Relaxed surfaces of FeCoAlSi (F-43m)

Miller indices refer to the conventional cell with roughly a = 5.6 Å. A slab's termination, or an adsorbate's site, needn't be the most stable one. Unless it was free, the lattice is the bulk crystal's, which may come from another functional.

A (110) slab (4 Al, 4 Co, 4 Fe and 4 Si atoms), relaxed in RPBE:
16
Lattice="3.9838 0 0 0 5.6389 0 0 0 20.1157" pbc="T T F"
Al 0 2.789 6.846
Si 0 0.015 7.08
Co 1.992 1.373 7.127
Fe 1.992 4.27 7.07
Si 1.992 2.815 9.031
Al 1.992 0.008 9.075
Fe 0 1.431 9.075
Co 0 4.216 9.068
Co 1.992 1.396 11.048
Al 0 2.827 11.04
Fe 1.992 4.251 11.041
Si 0 5.634 11.085
Fe 0 1.451 13.045
Si 1.992 2.834 13.035
Co 0 4.193 12.989
Al 1.992 5.608 13.27

A (110) slab with H added as an adsorbate (8 Al, 8 Co, 8 Fe, 1 H and 8 Si atoms, net moment 0.5 μB), relaxed in RPBE with the first 16 atoms held:
33
Lattice="3.9838 5.6389 0 -3.9838 5.6389 0 0 0 20.1157" pbc="T T F"
Al 0 2.789 5.596
Al 0 8.428 5.596
Si 0 0.015 5.83
Fe -1.992 4.27 5.82
Fe 1.992 4.27 5.82
Si 0 5.654 5.83
Co -1.992 7.012 5.877
Co 1.992 7.012 5.877
Fe 0 1.431 7.825
Co 0 4.216 7.818
Al -1.992 5.647 7.825
Al 1.992 5.647 7.825
Fe 0 7.07 7.825
Si -1.992 8.453 7.781
Si 1.992 8.453 7.781
Co 0 9.855 7.818
Si 0 0.004 9.806
Al 0 2.813 9.797
Fe -1.991 4.252 9.793
Fe 1.991 4.252 9.792
Si 0 5.636 9.837
Co -1.988 7.035 9.799
Co 1.988 7.035 9.799
Al 0 8.473 9.798
Co -0.001 4.161 11.742
Fe -0.001 1.414 11.806
Si -1.993 2.839 11.789
Si 1.993 2.838 11.788
Fe 0.001 7.12 11.791
Co -0.001 9.887 11.751
Al -1.94 5.624 11.969
Al 1.941 5.623 11.971
H -3.943 5.628 12.786

A (110) slab with CH3 added as an adsorbate (8 Al, 1 C, 8 Co, 8 Fe, 3 H and 8 Si atoms, net moment 0.1 μB), relaxed in RPBE with the first 16 atoms held:
36
Lattice="3.9838 5.6389 0 -3.9838 5.6389 0 0 0 20.1157" pbc="T T F"
Al 0 2.789 5.596
Al 0 8.428 5.596
Si 0 0.015 5.83
Fe -1.992 4.27 5.82
Fe 1.992 4.27 5.82
Si 0 5.654 5.83
Co -1.992 7.012 5.877
Co 1.992 7.012 5.877
Fe 0 1.431 7.825
Co 0 4.216 7.818
Al -1.992 5.647 7.825
Al 1.992 5.647 7.825
Fe 0 7.07 7.825
Si -1.992 8.453 7.781
Si 1.992 8.453 7.781
Co 0 9.855 7.818
Al 0.001 2.851 9.813
Fe 1.994 4.242 9.786
Fe -1.99 4.256 9.797
Si 0 5.647 9.808
Co -2 7.034 9.802
Co 1.999 7.042 9.799
Al -0.001 8.438 9.796
Si 0 11.269 9.834
Co 0.033 9.76 11.726
Fe -0.001 1.509 11.787
Si -1.98 2.841 11.77
Co 0.049 4.317 11.783
Fe 0.031 7.001 11.848
Si -1.979 8.475 11.769
Al 2.119 5.605 11.919
Al -2.067 5.639 11.958
C -0.544 5.615 13.552
H -0.01 4.673 13.827
H 0.033 6.443 14.007
H -1.502 5.578 14.111
